Relaxed structures from a DFT study of interstitial H at the threading screw (c-type) dislocation in GaN (P63mc)

They can include metastable forms and reference structures, such as a clean host or a free molecule. Learned potentials proposed many of the starting structures, and made any amorphous part.

The defect in the dipole's cell (Ga336HN336, charge -3), relaxed in r2SCAN:
673
Lattice="17.5781 -19.2567 2.5678 20.6375 19.2567 -2.5087 0 0 10.3674" pbc="T T T"
N 15.404 13.283 -1.386
N 16.973 10.53 -1.335
N 23.314 10.563 -1.304
N 24.901 13.324 -1.292
N 20.143 10.55 -1.241
N 18.562 13.305 -1.185
N 21.731 13.32 -1.159
N 23.306 16.088 -0.99
Ga 13.747 8.704 -0.915
Ga 26.52 8.721 -0.89
N 20.142 16.076 -0.945
Ga 15.353 11.444 -0.794
Ga 15.337 5.952 -0.657
Ga 24.909 5.989 -0.682
Ga 16.94 8.7 -0.68
Ga 23.325 8.728 -0.668
Ga 24.929 11.471 -0.732
Ga 20.133 8.716 -0.596
Ga 18.54 11.455 -0.614
Ga 21.734 11.468 -0.595
Ga 16.951 14.199 -0.565
Ga 18.533 5.963 -0.509
Ga 21.724 5.977 -0.514
Ga 20.139 14.208 -0.456
Ga 23.33 14.218 -0.508
Ga 23.307 3.238 -0.352
N 4.251 3.245 -0.256
Ga 16.942 3.214 -0.327
Ga 20.128 3.225 -0.281
Ga 18.548 16.952 -0.237
Ga 21.723 16.962 -0.223
Ga 12.193 0.464 0.025
Ga 15.371 0.466 -0.007
Ga 18.547 0.469 0.002
Ga 21.706 0.48 0.005
Ga 24.841 0.493 -0.021
N 7.491 3.236 0.047
N 32.799 3.192 0.007
N 9.263 0.383 0.228
Ga 2.639 2.289 0.229
Ga 5.831 2.289 0.346
Ga 23.373 -2.264 0.371
Ga 34.457 2.257 0.384
N 28.287 -3.151 0.508
Ga 13.82 -2.288 0.481
N 31.22 5.95 0.471
N 9.049 5.961 0.496
Ga 26.567 -2.236 0.606
Ga 31.217 2.204 0.656
N 29.543 3.186 0.653
N 10.617 8.714 0.695
N 29.656 8.725 0.732
Ga 24.975 -5.014 0.782
N 8.949 -3.154 0.773
N 10.733 3.225 0.796
Ga 32.86 4.997 0.843
N 7.432 -5.933 0.917
Ga 12.24 -5.029 0.906
Ga 10.632 -2.246 0.936
Ga 9.05 2.388 0.857
Ga 7.395 5.036 0.864
N 28.055 5.97 0.924
N 12.219 5.953 0.968
N 13.789 8.705 1.041
Ga 10.649 -7.78 1.139
Ga 26.569 -7.77 1.081
Ga 8.983 7.787 1.147
N 26.482 8.733 1.066
Ga 28.158 -4.982 1.193
N 31.462 -3.214 1.16
N 15.395 11.436 1.159
N 24.9 11.496 1.223
N 5.819 -3.17 1.314
N 26.394 3.276 1.323
Ga 29.694 4.996 1.306
N 15.365 5.927 1.299
N 24.865 5.994 1.271
N 16.961 8.689 1.273
N 23.3 8.736 1.285
N 18.554 11.464 1.339
Ga 9.065 -4.991 1.361
N 13.796 3.141 1.438
Ga 10.579 5.031 1.385
N 18.54 5.938 1.446
N 21.71 5.958 1.439
N 20.131 8.711 1.357
N 21.723 11.484 1.358
N 16.983 14.22 1.389
N 23.314 14.251 1.447
Ga 7.479 -7.779 1.496
Ga 29.739 -7.782 1.451
N 34.565 -3.188 1.527
Ga 12.159 7.793 1.536
Ga 28.113 7.799 1.541
N 20.143 14.235 1.497
Ga 29.858 -2.26 1.591
N 27.724 0.539 1.597
N 16.959 3.17 1.63
N 23.283 3.202 1.601
Ga 31.355 -5.058 1.696
N 7.168 -0.377 1.66
N 20.127 3.186 1.674
Ga 13.752 10.543 1.65
Ga 26.524 10.563 1.715
N 18.559 16.991 1.718
N 21.723 17 1.732
Ga 5.882 -5.036 1.784
N 4.18 -0.393 1.804
H 29.228 0.113 1.819
Ga 27.978 2.329 1.844
Ga 26.492 5.105 1.813
Ga 15.341 7.786 1.841
Ga 24.916 7.829 1.847
Ga 15.375 13.251 1.85
Ga 7.403 -2.258 1.887
N 1.058 -0.414 1.852
N 33.058 -0.392 1.861
N 36.145 -0.42 1.919
N 15.397 0.394 1.949
N 24.817 0.424 1.931
Ga 13.744 5.029 1.868
Ga 16.951 10.525 1.897
Ga 23.331 10.566 1.928
Ga 24.933 13.316 1.937
N 30.114 -0.415 2.048
N 12.242 0.283 1.982
N 18.555 0.42 1.957
N 21.703 0.43 1.96
Ga 18.539 7.792 1.998
Ga 21.73 7.81 2
Ga 20.139 10.548 1.99
Ga 18.548 13.286 2.046
Ga 12.224 2.219 2.054
Ga 16.939 5.044 2.097
Ga 23.319 5.069 2.076
Ga 21.738 13.303 2.072
N 18.617 -16.021 2.248
Ga 4.261 -2.282 2.187
Ga 32.961 -2.296 2.16
N 2.63 2.353 2.185
Ga 20.132 5.054 2.16
Ga 23.331 16.055 2.238
N 15.404 -16.032 2.304
N 17.003 -2.341 2.276
N 20.186 -2.33 2.256
N 23.376 -2.328 2.33
Ga 8.809 0.347 2.304
Ga 15.369 2.289 2.317
Ga 24.894 2.322 2.25
N 34.478 2.344 2.344
N 5.806 2.381 2.295
Ga 20.137 16.04 2.285
N 13.831 -2.368 2.432
Ga 18.545 2.301 2.394
Ga 21.723 2.311 2.386
N 17.002 -13.292 2.5
N 20.213 -13.282 2.507
N 18.603 -5.077 2.482
N 21.798 -5.069 2.529
N 18.606 -10.551 2.604
N 17.005 -7.82 2.628
N 20.206 -7.81 2.614
N 15.412 -5.089 2.582
N 26.6 -2.323 2.578
Ga 2.624 0.463 2.588
Ga 5.73 0.476 2.581
N 31.278 2.404 2.63
N 13.786 -13.303 2.651
N 23.424 -13.283 2.685
N 15.399 -10.561 2.682
N 21.813 -10.544 2.681
N 24.996 -5.051 2.736
Ga 16.983 -0.456 2.699
Ga 20.141 -0.448 2.698
Ga 23.29 -0.434 2.717
Ga 26.462 -0.377 2.686
Ga 34.586 0.443 2.693
Ga 31.606 0.535 2.733
Ga 37.703 0.455 2.669
Ga 17.022 -16.974 2.8
N 13.808 -7.825 2.793
N 23.407 -7.799 2.754
Ga 13.834 -0.465 2.756
N 8.957 2.27 2.81
N 7.423 5.066 2.818
N 32.857 5.084 2.798
N 12.196 -10.55 2.907
N 25.013 -10.543 2.913
N 12.229 -5.097 2.858
N 10.677 -2.426 2.895
N 26.596 -7.794 3.037
Ga 18.601 -3.206 2.975
Ga 21.782 -3.194 3.008
Ga 4.209 3.216 2.971
Ga 15.416 -14.233 3.122
Ga 18.609 -14.221 3.057
Ga 21.796 -14.217 3.142
N 10.609 -7.78 3.096
N 28.185 -5.064 3.148
Ga 15.435 -3.217 3.066
Ga 10.716 -0.538 3.108
N 9.03 7.778 3.105
Ga 17.014 -11.476 3.235
Ga 20.201 -11.465 3.237
Ga 17.02 -5.968 3.202
Ga 20.2 -5.955 3.18
Ga 24.978 -3.158 3.172
Ga 32.896 3.206 3.221
Ga 15.425 -8.729 3.34
Ga 18.61 -8.716 3.255
Ga 21.794 -8.705 3.321
Ga 23.382 -5.939 3.309
N 9.011 -4.999 3.322
Ga 7.379 3.184 3.262
N 10.626 4.983 3.345
N 29.637 5.023 3.265
Ga 13.823 -11.484 3.385
Ga 23.384 -11.463 3.399
N 29.783 -7.79 3.408
Ga 13.848 -5.982 3.382
Ga 12.298 -3.245 3.363
Ga 24.971 -8.705 3.537
N 7.434 -7.76 3.453
N 29.898 -2.563 3.523
N 12.203 7.763 3.494
N 28.068 7.79 3.499
Ga 12.235 -8.718 3.568
Ga 26.546 -5.945 3.606
N 31.427 -5.105 3.644
N 13.789 10.538 3.606
Ga 10.645 -11.486 3.677
Ga 10.654 -5.942 3.725
N 5.848 -4.984 3.742
Ga 28.15 -3.226 3.707
Ga 8.98 5.934 3.721
Ga 31.288 5.931 3.695
N 26.488 10.56 3.67
N 7.431 -2.175 3.846
N 27.958 2.285 3.8
N 13.793 4.991 3.826
N 26.45 5.062 3.769
N 15.373 7.77 3.797
N 24.889 7.812 3.801
N 16.967 10.537 3.85
N 15.383 13.303 3.802
Ga 9.064 -8.704 3.899
Ga 28.147 -8.704 3.871
Ga 29.647 3.183 3.852
Ga 10.571 8.71 3.922
N 20.139 10.554 3.943
N 23.312 10.566 3.881
N 24.899 13.325 3.893
Ga 29.741 -5.954 4.038
Ga 9.082 -3.17 3.978
Ga 29.804 -0.695 4.022
N 12.243 2.176 3.999
Ga 10.569 3.146 3.993
N 23.295 5.045 4.03
N 18.55 7.783 3.951
N 21.72 7.799 3.953
Ga 29.702 8.709 3.96
N 18.552 13.312 4
N 21.726 13.324 4.026
Ga 7.481 -5.936 4.145
N 32.989 -2.276 4.11
N 4.261 -2.234 4.143
N 16.96 5.015 4.052
N 20.131 5.03 4.113
N 24.859 2.29 4.207
Ga 12.151 5.939 4.196
Ga 28.11 5.957 4.153
N 20.126 16.082 4.24
N 23.3 16.09 4.194
N 15.378 2.246 4.271
N 18.548 2.265 4.348
N 21.713 2.276 4.341
Ga 13.746 8.707 4.269
Ga 26.523 8.721 4.294
Ga 31.39 -3.319 4.413
Ga 15.345 11.456 4.39
Ga 5.902 -3.179 4.54
N 2.659 0.503 4.541
N 5.856 0.536 4.513
Ga 15.338 5.953 4.527
Ga 24.913 5.991 4.504
Ga 16.938 8.705 4.503
Ga 23.325 8.729 4.517
Ga 24.928 11.472 4.452
N 34.534 0.479 4.648
N 37.698 0.492 4.622
Ga 26.493 3.259 4.552
Ga 20.132 8.718 4.588
Ga 18.536 11.46 4.569
Ga 21.732 11.47 4.589
Ga 16.938 14.209 4.617
N 13.771 -0.515 4.711
N 16.965 -0.494 4.654
N 20.139 -0.485 4.652
N 23.292 -0.48 4.671
N 26.397 -0.464 4.669
N 31.37 0.421 4.682
Ga 13.739 3.201 4.662
Ga 18.534 5.965 4.675
Ga 21.725 5.979 4.67
Ga 20.132 14.212 4.728
Ga 23.327 14.219 4.676
N 17.026 -16.916 4.758
Ga 34.53 -3.232 4.75
Ga 28.04 0.489 4.832
Ga 23.315 3.242 4.828
N 18.59 -3.231 4.93
Ga 7.511 -0.407 4.9
N 4.252 3.246 4.928
Ga 16.944 3.214 4.857
Ga 20.133 3.225 4.903
Ga 18.525 16.954 4.949
N 18.611 -14.171 5.011
N 15.387 -3.24 5.021
N 21.792 -3.224 4.965
Ga 4.27 -0.45 5.039
Ga 21.713 16.963 4.961
N 15.414 -14.177 5.078
N 21.805 -14.162 5.096
N 20.207 -5.965 5.134
N 25.005 -3.213 5.135
Ga 1.075 -0.463 5.085
Ga 32.935 -0.511 5.112
N 10.463 -0.411 5.088
Ga 24.871 0.518 5.144
N 17.008 -11.442 5.188
N 20.21 -11.435 5.19
N 18.608 -8.705 5.208
N 17.001 -5.973 5.155
Ga 36.115 -0.478 5.156
Ga 12.194 0.464 5.209
Ga 15.374 0.467 5.178
Ga 18.553 0.47 5.187
Ga 21.722 0.483 5.192
N 7.492 3.237 5.231
N 32.83 3.211 5.181
N 13.806 -11.445 5.339
N 15.403 -8.71 5.294
N 21.814 -8.701 5.275
N 13.793 -5.971 5.338
N 23.415 -5.959 5.265
N 12.164 -3.214 5.326
N 23.411 -11.442 5.353
N 9.263 0.383 5.413
Ga 2.641 2.29 5.413
Ga 15.436 -16.055 5.531
Ga 18.615 -16.047 5.477
N 12.198 -8.711 5.524
N 25.015 -8.708 5.494
Ga 16.998 -2.287 5.505
Ga 20.184 -2.28 5.485
Ga 5.832 2.29 5.53
N 10.607 -11.472 5.635
N 26.617 -5.947 5.567
Ga 23.372 -2.26 5.557
Ga 34.472 2.26 5.566
Ga 17.017 -13.302 5.73
Ga 20.199 -13.292 5.737
N 10.59 -5.944 5.684
Ga 18.605 -5.037 5.712
N 28.241 -3.162 5.672
Ga 13.82 -2.287 5.665
N 9.05 5.962 5.68
N 31.231 5.953 5.655
Ga 18.608 -10.545 5.834
N 28.196 -8.717 5.829
Ga 20.202 -7.786 5.845
Ga 15.421 -5.044 5.812
Ga 21.792 -5.026 5.76
Ga 26.555 -2.226 5.773
Ga 31.271 2.214 5.817
N 29.598 3.19 5.811
Ga 13.835 -13.304 5.878
Ga 23.38 -13.296 5.913
Ga 15.423 -10.551 5.912
Ga 21.794 -10.538 5.911
N 9.02 -8.707 5.855
Ga 17.015 -7.795 5.859
N 10.619 8.715 5.879
N 29.656 8.721 5.916
Ga 13.829 -7.799 6.023
Ga 23.388 -7.778 5.983
N 29.787 -5.942 5.997
Ga 24.975 -5.005 5.965
N 8.947 -3.153 5.957
Ga 9.05 2.388 6.041
N 10.734 3.225 5.98
Ga 7.396 5.037 6.048
Ga 32.871 5.003 6.031
Ga 12.235 -10.556 6.134
Ga 24.979 -10.544 6.142
N 7.431 -5.932 6.101
Ga 12.24 -5.028 6.09
Ga 10.632 -2.246 6.119
N 28.068 5.952 6.109
N 12.22 5.954 6.152
N 13.791 8.705 6.224
N 26.486 8.724 6.249
Ga 10.649 -7.779 6.323
Ga 26.566 -7.769 6.265
N 31.382 -3.164 6.348
Ga 8.985 7.788 6.331
N 15.393 11.444 6.342
Ga 28.145 -4.978 6.376
N 24.902 11.492 6.407
Ga 9.064 -4.991 6.545
N 5.816 -3.169 6.498
N 26.477 3.175 6.505
Ga 29.713 4.989 6.489
N 15.367 5.926 6.483
N 24.894 5.957 6.458
N 16.962 8.69 6.457
N 20.135 8.708 6.541
N 23.31 8.722 6.47
N 18.556 11.464 6.522
N 21.727 11.479 6.542
Ga 29.736 -7.777 6.633
N 13.799 3.141 6.622
Ga 10.58 5.031 6.568
N 18.545 5.936 6.63
N 21.721 5.949 6.624
N 16.985 14.224 6.571
N 23.315 14.249 6.63
Ga 7.479 -7.778 6.68
N 34.53 -3.173 6.708
Ga 29.732 -2.19 6.724
Ga 12.161 7.793 6.72
Ga 28.115 7.787 6.724
N 20.145 14.235 6.681
N 7.165 -0.377 6.845
N 28.241 0.348 6.84
N 16.965 3.168 6.814
N 23.318 3.184 6.786
Ga 13.754 10.543 6.834
Ga 31.326 -5.03 6.877
N 20.141 3.181 6.858
Ga 26.525 10.557 6.898
N 18.564 16.992 6.901
N 21.726 17 6.915
Ga 5.881 -5.035 6.968
N 1.038 -0.412 7.039
N 4.172 -0.393 6.988
Ga 28.115 2.279 6.993
Ga 26.523 5.048 6.99
Ga 15.342 7.786 7.025
Ga 24.928 7.807 7.029
Ga 15.374 13.26 7.03
Ga 7.401 -2.257 7.071
N 32.906 -0.387 7.072
N 36.089 -0.416 7.11
N 15.404 0.394 7.133
N 18.574 0.418 7.142
N 21.754 0.425 7.146
N 24.951 0.411 7.104
Ga 13.746 5.029 7.052
Ga 16.951 10.528 7.079
Ga 23.335 10.557 7.11
Ga 24.934 13.313 7.12
N 29.529 -0.282 7.218
N 12.246 0.283 7.166
Ga 12.226 2.219 7.238
Ga 18.541 7.791 7.182
Ga 21.735 7.803 7.184
Ga 20.141 10.545 7.174
Ga 18.549 13.286 7.229
Ga 16.942 5.043 7.281
Ga 20.138 5.051 7.344
Ga 23.331 5.056 7.261
Ga 21.739 13.3 7.255
N 18.621 -16.02 7.432
Ga 4.256 -2.282 7.371
N 20.199 -2.329 7.44
Ga 32.91 -2.299 7.35
N 2.624 2.352 7.369
Ga 23.332 16.054 7.421
N 15.414 -16.028 7.487
N 17.009 -2.34 7.46
N 23.405 -2.327 7.515
Ga 8.808 0.347 7.489
Ga 15.373 2.288 7.501
Ga 24.931 2.307 7.451
N 34.454 2.341 7.525
N 5.804 2.381 7.479
Ga 20.14 16.04 7.468
N 13.833 -2.368 7.616
Ga 18.554 2.3 7.578
Ga 21.741 2.308 7.571
N 17.006 -13.29 7.684
N 20.215 -13.281 7.691
N 18.607 -5.075 7.666
N 21.805 -5.064 7.714
N 26.647 -2.366 7.747
N 13.794 -13.297 7.836
N 18.608 -10.549 7.788
N 17.007 -7.818 7.812
N 20.209 -7.807 7.798
N 15.414 -5.087 7.765
Ga 2.613 0.463 7.772
Ga 5.725 0.475 7.764
N 31.239 2.406 7.807
N 23.426 -13.282 7.87
N 15.402 -10.558 7.866
N 21.814 -10.542 7.865
N 23.41 -7.796 7.937
N 25.005 -5.048 7.921
Ga 13.838 -0.465 7.939
Ga 16.993 -0.455 7.882
Ga 20.168 -0.447 7.88
Ga 23.358 -0.434 7.899
Ga 26.557 -0.445 7.882
Ga 34.499 0.441 7.875
Ga 31.369 0.528 7.867
Ga 37.67 0.453 7.852
Ga 17.027 -16.974 7.985
N 13.809 -7.824 7.977
N 12.229 -5.097 8.042
N 8.956 2.27 7.994
N 7.422 5.066 8.002
N 32.847 5.066 7.988
N 12.198 -10.548 8.091
N 25.015 -10.54 8.098
N 10.678 -2.426 8.079
Ga 18.612 -14.22 8.241
N 26.603 -7.787 8.222
Ga 15.438 -3.216 8.249
Ga 18.609 -3.203 8.159
Ga 21.798 -3.188 8.192
Ga 4.206 3.215 8.155
Ga 15.421 -14.231 8.308
Ga 21.797 -14.216 8.326
N 10.609 -7.781 8.28
N 28.208 -5.049 8.339
Ga 10.717 -0.537 8.29
N 9.03 7.777 8.288
Ga 17.016 -11.474 8.419
Ga 20.203 -11.464 8.421
Ga 18.612 -8.714 8.438
Ga 17.023 -5.966 8.385
Ga 20.205 -5.951 8.363
Ga 25.006 -3.158 8.369
Ga 7.378 3.184 8.445
Ga 32.866 3.181 8.412
Ga 15.427 -8.727 8.524
Ga 21.796 -8.703 8.505
Ga 23.39 -5.936 8.492
N 9.011 -4.999 8.505
Ga 12.3 -3.245 8.547
N 10.625 4.983 8.529
N 29.624 5.017 8.454
Ga 13.826 -11.481 8.569
Ga 23.386 -11.461 8.583
N 7.434 -7.762 8.637
N 29.787 -7.789 8.591
Ga 13.849 -5.981 8.565
Ga 24.975 -8.7 8.721
N 29.943 -2.446 8.685
N 12.203 7.762 8.678
N 28.065 7.79 8.681
Ga 12.236 -8.717 8.752
Ga 26.56 -5.935 8.791
N 31.422 -5.08 8.826
N 13.792 10.533 8.791
Ga 10.648 -11.485 8.862
Ga 10.654 -5.943 8.908
N 5.848 -4.986 8.926
Ga 28.211 -3.215 8.904
N 27.916 2.25 8.945
N 26.445 5.05 8.942
Ga 8.979 5.934 8.904
Ga 31.279 5.924 8.881
N 26.488 10.56 8.853
N 7.431 -2.176 9.03
N 13.792 4.99 9.009
N 15.374 7.768 8.98
N 24.889 7.808 8.981
Ga 9.063 -8.707 9.083
Ga 28.15 -8.702 9.054
Ga 29.592 3.187 9.072
N 18.551 7.78 9.134
N 21.721 7.796 9.136
Ga 10.571 8.708 9.106
Ga 29.701 8.707 9.143
Ga 29.752 -5.958 9.227
Ga 9.082 -3.171 9.162
N 12.242 2.176 9.183
Ga 10.567 3.146 9.175
N 16.96 5.015 9.235
N 23.293 5.039 9.214
Ga 7.481 -5.938 9.329
N 33.007 -2.269 9.295
N 4.262 -2.235 9.326
Ga 29.682 -0.649 9.321
N 20.13 5.029 9.296
Ga 28.099 5.961 9.336
N 24.847 2.271 9.401
Ga 12.15 5.938 9.38
N 15.376 2.246 9.454
N 18.544 2.264 9.531
N 21.705 2.274 9.523
Ga 31.401 -3.291 9.59
Ga 5.903 -3.18 9.723
N 2.658 0.503 9.723
N 5.855 0.536 9.696
Ga 26.476 3.256 9.741
N 26.292 -0.558 9.798
N 16.96 -0.496 9.836
N 20.128 -0.488 9.831
N 23.263 -0.489 9.844
N 31.313 0.398 9.819
N 34.52 0.485 9.82
N 37.693 0.493 9.803
Ga 13.737 3.201 9.845
N 17.015 -16.918 9.941
Ga 34.537 -3.23 9.938
N 13.769 -0.516 9.895
N 18.588 -3.233 10.113
N 21.791 -3.228 10.148
Ga 7.51 -0.407 10.083
Ga 27.872 0.482 10.108
N 18.608 -14.174 10.195
N 15.387 -3.241 10.205
Ga 4.269 -0.45 10.221
N 15.408 -14.184 10.262
N 21.803 -14.163 10.279
N 17.001 -5.975 10.339
N 20.206 -5.967 10.317
N 25.009 -3.227 10.33
Ga 1.072 -0.462 10.266
Ga 32.91 -0.497 10.27
Ga 36.105 -0.473 10.331
N 10.463 -0.412 10.271
N 17.006 -11.445 10.372
N 20.209 -11.437 10.374
N 18.607 -8.707 10.391
N 23.414 -5.964 10.449
N 13.803 -11.452 10.524
N 23.411 -11.443 10.537
N 15.402 -8.713 10.478
N 21.813 -8.703 10.459
N 13.792 -5.973 10.522
N 12.164 -3.214 10.509
Ga 15.419 -16.064 10.715
Ga 18.607 -16.05 10.661
N 12.197 -8.714 10.708
N 25.016 -8.708 10.677
Ga 16.997 -2.287 10.689
Ga 20.183 -2.281 10.667
N 10.604 -11.477 10.819
N 26.625 -5.946 10.751
Ga 17.012 -13.306 10.913
Ga 20.196 -13.294 10.92
N 10.59 -5.945 10.867
Ga 18.604 -5.038 10.895
Ga 21.792 -5.029 10.942
Ga 18.606 -10.547 11.018
N 9.02 -8.709 11.039
N 28.198 -8.718 11.012
Ga 17.014 -7.797 11.042
Ga 20.201 -7.788 11.028
Ga 15.421 -5.045 10.996
Ga 13.827 -13.314 11.062
Ga 23.379 -13.297 11.096
Ga 15.42 -10.555 11.096
Ga 21.793 -10.54 11.094
Ga 13.828 -7.8 11.207
Ga 23.388 -7.781 11.166
N 29.801 -5.949 11.184
Ga 12.233 -10.559 11.318
Ga 24.979 -10.544 11.325
